Relaxed structures from a DFT study of the I2 stacking fault on (0001) in a random hcp Ru0.667W0.333 alloy

They can include metastable forms and reference structures, such as a clean host or a free molecule. Learned potentials proposed many of the starting structures, and made any amorphous part.

The alloy (Ru48W24), relaxed in r2SCAN:
72
Lattice="8.2315 -4.7525 0 0 9.505 0 -1.3719 -0.7921 13.2186" pbc="T T T"
Ru 4.13 -2.357 1.086
Ru -0.003 -0.049 1.119
Ru 2.731 0.037 1.113
W 5.407 -0.038 1.089
Ru 1.438 2.434 1.099
Ru 4.111 2.378 1.134
W 6.874 2.462 1.112
W 0.081 4.717 1.097
Ru 2.729 4.738 1.149
Ru 1.38 7.089 1.142
W 6.881 -2.489 1.227
Ru 5.478 4.736 1.165
W 2.776 -1.562 3.2
Ru 6.881 -3.994 3.344
Ru 5.502 -1.579 3.346
W 4.181 0.836 3.332
Ru 6.869 0.802 3.337
W 1.298 0.855 3.321
Ru 5.524 3.14 3.333
Ru 0.018 3.202 3.301
Ru 2.753 3.155 3.311
Ru 4.103 5.564 3.292
W 1.411 5.53 3.402
Ru 0.022 7.904 3.361
W 5.484 4.726 5.394
W 4.137 -2.379 5.47
W 6.968 -2.4 5.485
Ru 0.029 -0.06 5.525
Ru 5.5 0.025 5.516
Ru 1.419 2.398 5.51
Ru 4.091 2.393 5.523
Ru 6.905 2.385 5.495
Ru -0.009 4.743 5.528
Ru 2.744 4.745 5.524
Ru 1.386 7.118 5.534
W 2.753 0 5.625
W 5.516 3.089 7.639
Ru 6.819 -3.985 7.711
Ru 2.717 -1.603 7.746
W 5.475 -1.531 7.652
Ru 4.093 0.79 7.684
Ru 6.865 0.791 7.687
Ru 0.018 3.203 7.728
Ru 2.749 3.164 7.731
Ru 1.344 5.558 7.695
Ru 0.022 7.931 7.722
W 1.304 0.825 7.78
W 4.074 5.509 7.852
W 6.871 -2.364 9.818
Ru 4.102 -2.343 9.896
Ru -0.022 -0.001 9.907
Ru 2.727 -0.006 9.89
W 5.48 0.044 9.932
Ru 1.371 2.377 9.907
W 6.866 2.433 9.902
Ru 2.685 4.749 9.883
Ru -0.014 4.775 9.892
Ru 5.47 4.804 9.926
Ru 1.347 7.117 9.884
W 4.053 2.43 9.961
Ru 2.714 -1.556 12.047
Ru 1.359 0.79 12.043
W 5.452 -1.594 12.148
Ru 4.085 0.806 12.121
Ru 6.844 0.766 12.081
Ru 0.025 3.208 12.065
Ru 2.739 3.164 12.12
Ru 5.5 3.177 12.102
Ru 1.314 5.529 12.051
W 4 5.473 12.058
W 6.925 -4.003 12.154
W 0.076 7.855 12.208

The alloy (Ru48W24), relaxed in r2SCAN:
72
Lattice="8.2315 -4.7525 0 0 9.505 0 0 -1.5842 13.2207" pbc="T T T"
Ru 5.43 3.157 1.044
W 1.455 5.611 1.045
Ru 6.851 -3.892 1.11
Ru 2.795 -1.573 1.055
Ru 5.472 -1.533 1.052
Ru 1.387 0.827 1.067
Ru 4.112 0.792 1.06
W 6.797 0.881 1.094
Ru 2.736 3.195 1.067
Ru 4.102 5.514 1.067
W 0.015 3.144 1.243
W 8.196 3.334 1.159
W 4.045 -2.429 3.173
Ru 8.221 -4.72 3.336
W 5.521 -0.008 3.333
Ru 8.215 -0.002 3.343
W 2.614 0.068 3.298
Ru 6.904 2.326 3.314
Ru 1.391 2.411 3.337
Ru 4.138 2.368 3.31
Ru 5.462 4.745 3.295
Ru 1.351 7.104 3.324
Ru 6.826 -2.392 3.36
W 2.754 4.634 3.413
W 6.851 3.941 5.424
W 5.516 -3.169 5.461
Ru 1.398 -0.851 5.534
Ru 6.877 -0.781 5.546
W 0.11 1.563 5.542
Ru 2.808 1.581 5.516
Ru 5.472 1.611 5.539
Ru 0.037 6.345 5.532
Ru 2.769 6.322 5.52
W 4.141 -0.781 5.592
Ru 1.361 3.969 5.563
Ru 4.12 3.957 5.552
W 6.891 2.293 7.628
Ru 8.202 -4.795 7.707
Ru 4.098 -2.402 7.721
W 6.859 -2.327 7.676
W 2.685 0.018 7.74
Ru 5.467 -0.004 7.688
Ru 1.415 2.403 7.707
Ru 4.136 2.37 7.705
Ru 0.007 4.731 7.701
Ru 2.722 4.766 7.678
Ru 1.412 7.124 7.715
W 5.443 4.725 7.862
W 0.066 1.574 9.786
Ru 5.482 -3.131 9.927
Ru 1.378 -0.797 9.938
Ru 4.09 -0.807 9.911
Ru 2.763 1.584 9.948
Ru 4.064 3.942 9.912
Ru 1.368 3.974 9.925
Ru 6.854 3.984 9.935
Ru 2.759 6.337 9.911
W 0.02 6.393 9.883
W 6.853 -0.767 9.952
W 5.435 1.639 9.987
Ru 2.732 4.747 12.045
W 8.216 -4.848 12.135
W 6.935 -2.437 12.127
Ru 4.128 -2.333 12.098
Ru 2.728 0.013 12.064
Ru 5.462 -0.013 12.099
Ru 6.826 2.327 12.118
Ru 1.36 2.387 12.079
Ru 4.105 2.365 12.116
Ru 0.029 4.733 12.125
W 5.43 4.731 12.064
W 1.437 7.043 12.095

The alloy (Ru48W24), relaxed in r2SCAN:
72
Lattice="8.2315 -4.7525 0 0 9.505 0 1.3719 -0.7921 13.2257" pbc="T T T"
W 1.367 5.528 0.993
Ru 2.751 7.893 1.045
Ru 6.835 -3.945 1.058
Ru 5.473 -1.598 1.064
W 6.766 0.738 1.062
Ru 1.384 0.79 1.056
Ru 4.083 0.77 1.072
Ru 2.754 3.172 1.088
Ru 5.472 3.166 1.053
Ru 4.085 5.537 1.078
W 8.287 -1.637 1.213
W 8.182 3.233 1.154
Ru 5.454 6.352 3.201
Ru 8.25 -3.231 3.298
Ru 1.419 -0.813 3.261
W 4.172 -0.838 3.251
Ru 6.909 -0.768 3.297
W 2.667 1.614 3.272
Ru 8.21 1.602 3.273
W 5.54 1.703 3.295
Ru 1.342 3.989 3.315
Ru 4.102 3.966 3.275
Ru 6.851 3.987 3.27
W 2.719 6.279 3.348
W 6.771 -2.384 5.378
W 8.288 4.695 5.408
Ru 2.774 -0.043 5.523
Ru 8.196 0.021 5.493
Ru 4.155 2.421 5.509
Ru 4.118 7.114 5.542
W 5.529 0.038 5.603
W 1.441 2.431 5.571
Ru 6.852 2.444 5.552
Ru 2.82 4.744 5.565
Ru 5.462 4.751 5.596
Ru 1.398 7.173 5.572
Ru 2.788 -1.556 7.716
Ru 5.482 -1.595 7.724
W 8.221 -1.525 7.653
Ru 1.337 0.764 7.712
Ru 6.828 0.792 7.735
W 8.258 3.047 7.685
Ru 2.779 3.195 7.747
Ru 5.512 3.184 7.718
Ru 1.383 5.503 7.73
Ru 4.102 5.573 7.744
W 4.063 0.82 7.786
W 6.846 5.519 7.826
W 1.417 2.382 9.783
Ru 8.226 -4.729 9.931
Ru 4.129 -2.36 9.9
Ru 6.846 -2.343 9.938
Ru 2.745 0.009 9.941
Ru 5.462 -0.023 9.916
W 8.22 0.046 9.938
Ru 4.146 2.375 9.933
Ru 5.448 4.737 9.893
Ru 2.746 4.769 9.901
W 1.407 7.203 9.883
W 6.791 2.441 9.984
Ru 5.503 -1.562 12.129
W 8.296 -1.63 12.1
W 1.353 0.72 12.144
Ru 4.112 0.801 12.102
Ru 6.835 0.795 12.134
Ru 8.211 3.101 12.141
Ru 2.753 3.166 12.079
Ru 1.401 5.522 12.11
Ru 4.112 5.533 12.079
W 6.791 5.502 12.075
W 2.823 7.846 12.115
Ru 5.474 3.157 12.159

The alloy (Ru48W24), relaxed in r2SCAN:
72
Lattice="8.2315 -4.7525 0 0 9.505 0 -1.3719 0.7921 13.2174" pbc="T T T"
W 1.383 5.536 1.001
Ru 6.839 -3.936 1.126
Ru 5.475 -1.597 1.091
Ru 1.378 0.797 1.101
Ru 4.079 0.793 1.064
W 6.76 0.76 1.071
Ru 2.763 3.18 1.085
Ru 5.466 3.181 1.056
Ru 4.091 5.541 1.126
Ru 2.732 7.897 1.071
W 0.037 3.127 1.247
W -0.026 7.993 1.183
Ru 5.47 -3.154 3.246
W 4.138 -0.756 3.2
Ru 1.383 -0.789 3.318
Ru 6.854 -0.787 3.311
Ru -0.013 1.566 3.314
W 5.543 1.621 3.276
W 2.648 1.652 3.261
Ru 4.12 3.934 3.276
Ru 1.394 4.013 3.278
Ru 6.864 3.956 3.26
Ru 0.006 6.352 3.273
W 2.785 6.343 3.358
W 0.081 3.25 5.432
Ru 0.002 7.917 5.424
W 5.48 -1.652 5.456
Ru 2.719 -1.57 5.514
Ru 1.37 0.761 5.514
Ru 6.884 0.793 5.508
Ru 5.471 3.137 5.455
Ru 2.763 3.223 5.506
W 6.919 5.444 5.465
Ru 4.108 5.496 5.477
Ru 1.381 5.574 5.513
W 4.03 0.828 5.576
W 5.526 0.025 7.64
W 5.505 4.678 7.641
Ru 6.881 -2.441 7.683
Ru 2.763 -0.026 7.741
Ru 4.091 2.385 7.732
Ru 6.864 2.392 7.724
Ru 0.046 4.761 7.733
Ru 2.725 4.799 7.701
Ru 1.326 7.136 7.747
W 1.394 2.345 7.754
W 4.03 7.114 7.809
Ru 0.037 9.476 7.762
W 6.896 -0.81 9.804
Ru 5.478 -3.141 9.918
Ru -0.001 1.601 9.933
W 5.466 1.639 9.894
Ru 1.401 3.948 9.949
W 6.891 4.03 9.922
Ru -0.018 6.341 9.927
Ru 2.705 6.327 9.924
Ru 1.389 -0.789 9.952
Ru 4.14 -0.758 9.959
Ru 2.715 1.565 9.959
W 4.066 4.019 9.96
W 6.835 -2.445 12.148
Ru 2.769 0.018 12.114
W 5.57 -0.028 12.111
Ru 1.353 2.395 12.086
Ru 4.104 2.391 12.121
Ru 6.895 2.364 12.112
Ru 2.74 4.744 12.124
Ru 5.469 4.706 12.127
Ru 0.009 4.755 12.07
Ru 1.37 7.123 12.06
W 4.06 7.094 12.07
W 0.08 9.445 12.1

The alloy (Ru48W24), relaxed in r2SCAN:
72
Lattice="8.2315 -4.7525 0 0 9.505 0 0 1.5842 13.2286" pbc="T T T"
W 1.386 5.543 0.994
Ru 2.736 7.898 1.044
Ru 5.489 -1.584 1.075
Ru 1.385 0.779 1.065
Ru 4.083 0.791 1.056
W 6.776 0.761 1.08
Ru 2.755 3.168 1.051
Ru 5.469 3.171 1.052
Ru 4.082 5.531 1.109
Ru 6.846 5.552 1.119
W 0.042 3.121 1.235
W 8.203 3.239 1.153
W 4.134 -0.788 3.183
Ru 5.47 6.347 3.237
Ru 6.858 -0.787 3.33
Ru 0.017 1.548 3.301
W 2.667 1.644 3.279
W 5.542 1.625 3.294
Ru 4.129 3.944 3.283
Ru 6.874 3.936 3.296
Ru 1.395 3.997 3.298
Ru 0.003 6.34 3.309
Ru 1.39 8.702 3.311
W 2.766 6.315 3.407
W 0.105 3.154 5.431
W 6.862 5.496 5.389
Ru 0.033 7.929 5.426
W 5.53 -1.604 5.488
Ru 1.404 0.737 5.496
Ru 6.871 0.803 5.507
Ru 2.804 3.162 5.473
Ru 5.467 3.179 5.483
Ru 1.356 5.545 5.494
Ru 4.122 5.533 5.484
Ru 2.761 7.915 5.504
W 4.142 0.78 5.567
W 6.884 3.882 7.636
Ru 2.716 6.32 7.615
Ru 8.183 -3.138 7.655
Ru 4.087 -0.806 7.721
W 6.841 -0.664 7.747
W 2.623 1.606 7.74
Ru 5.45 1.582 7.661
Ru 1.397 3.999 7.658
Ru 4.128 4.021 7.705
Ru 0.026 6.345 7.653
Ru 1.371 8.728 7.665
W 5.427 6.331 7.789
W 0.03 9.574 9.85
Ru 6.85 -2.36 9.919
Ru 2.785 -0.002 9.941
Ru 5.441 0.017 9.926
W 6.813 2.342 9.896
Ru 1.364 2.385 9.918
W 0.135 4.756 9.857
Ru 2.803 4.782 9.93
Ru 4.088 7.134 9.944
Ru 1.371 7.163 9.941
Ru 4.066 2.363 9.973
W 5.411 4.765 10.035
W 5.424 -1.63 12.119
W 1.43 0.747 12.106
Ru 4.142 0.821 12.132
W 6.935 0.757 12.095
Ru 2.712 3.195 12.117
Ru 1.384 5.559 12.111
Ru 0.026 7.906 12.11
Ru 2.735 7.91 12.114
W 8.18 -1.65 12.151
Ru 5.477 3.171 12.151
Ru 4.104 5.545 12.16
Ru 6.851 5.499 12.166

The alloy (Ru48W24), relaxed in r2SCAN:
72
Lattice="8.2315 -4.7525 0 0 9.505 0 1.3719 0.7921 13.2211" pbc="T T T"
W 1.372 5.555 1.023
Ru 5.491 -1.575 1.102
Ru 1.384 0.784 1.092
Ru 4.101 0.798 1.081
W 6.788 0.794 1.077
Ru 2.747 3.181 1.102
Ru 5.475 3.175 1.099
W 8.206 3.277 1.147
Ru 4.078 5.541 1.142
Ru 6.843 5.578 1.126
Ru 2.713 7.891 1.086
W 8.251 -1.613 1.191
W 4.117 -0.783 3.173
Ru 5.475 6.346 3.245
Ru 8.245 -3.194 3.294
Ru 6.865 -0.778 3.33
W 5.535 1.622 3.315
Ru 8.234 1.6 3.328
W 2.662 1.654 3.279
Ru 4.127 3.943 3.258
Ru 6.876 3.935 3.297
Ru 1.391 4.007 3.276
Ru 1.381 8.703 3.311
W 2.763 6.313 3.381
W 5.5 -1.581 5.434
W 8.334 -1.608 5.448
W 6.855 5.523 5.389
Ru 1.396 0.731 5.519
Ru 6.875 0.815 5.512
Ru 2.783 3.187 5.502
Ru 5.465 3.194 5.52
Ru 8.262 3.185 5.475
Ru 1.356 5.542 5.516
Ru 4.124 5.545 5.532
Ru 2.757 7.911 5.528
W 4.122 0.795 5.586
W 6.868 -0.762 7.649
Ru 5.465 1.575 7.649
Ru 2.727 6.348 7.636
Ru 8.19 -3.207 7.675
Ru 4.109 -0.819 7.707
W 2.682 1.62 7.74
Ru 8.237 1.582 7.665
W 6.89 3.851 7.65
Ru 1.383 3.981 7.665
Ru 4.121 3.963 7.677
Ru 1.39 8.718 7.657
W 5.469 6.286 7.827
W 8.272 -1.642 9.787
Ru 4.093 0.767 9.839
Ru 1.416 5.536 9.849
Ru 2.751 7.909 9.845
Ru 5.473 -1.536 9.896
Ru 1.355 0.744 9.912
W 6.801 0.808 9.892
Ru 2.733 3.211 9.894
W 5.38 3.229 9.935
Ru 4.078 5.549 9.876
Ru 6.879 5.522 9.91
W 8.346 3.183 9.951
W 2.837 -0.082 12.033
W 6.764 -2.41 12.141
W 8.288 0.035 12.059
W 1.408 2.293 12.124
Ru 6.836 2.418 12.119
Ru 2.757 4.754 12.105
Ru 1.367 7.117 12.109
Ru 4.11 7.115 12.117
Ru 5.519 0.053 12.164
Ru 4.095 2.397 12.165
Ru 8.185 4.731 12.174
Ru 5.502 4.77 12.157
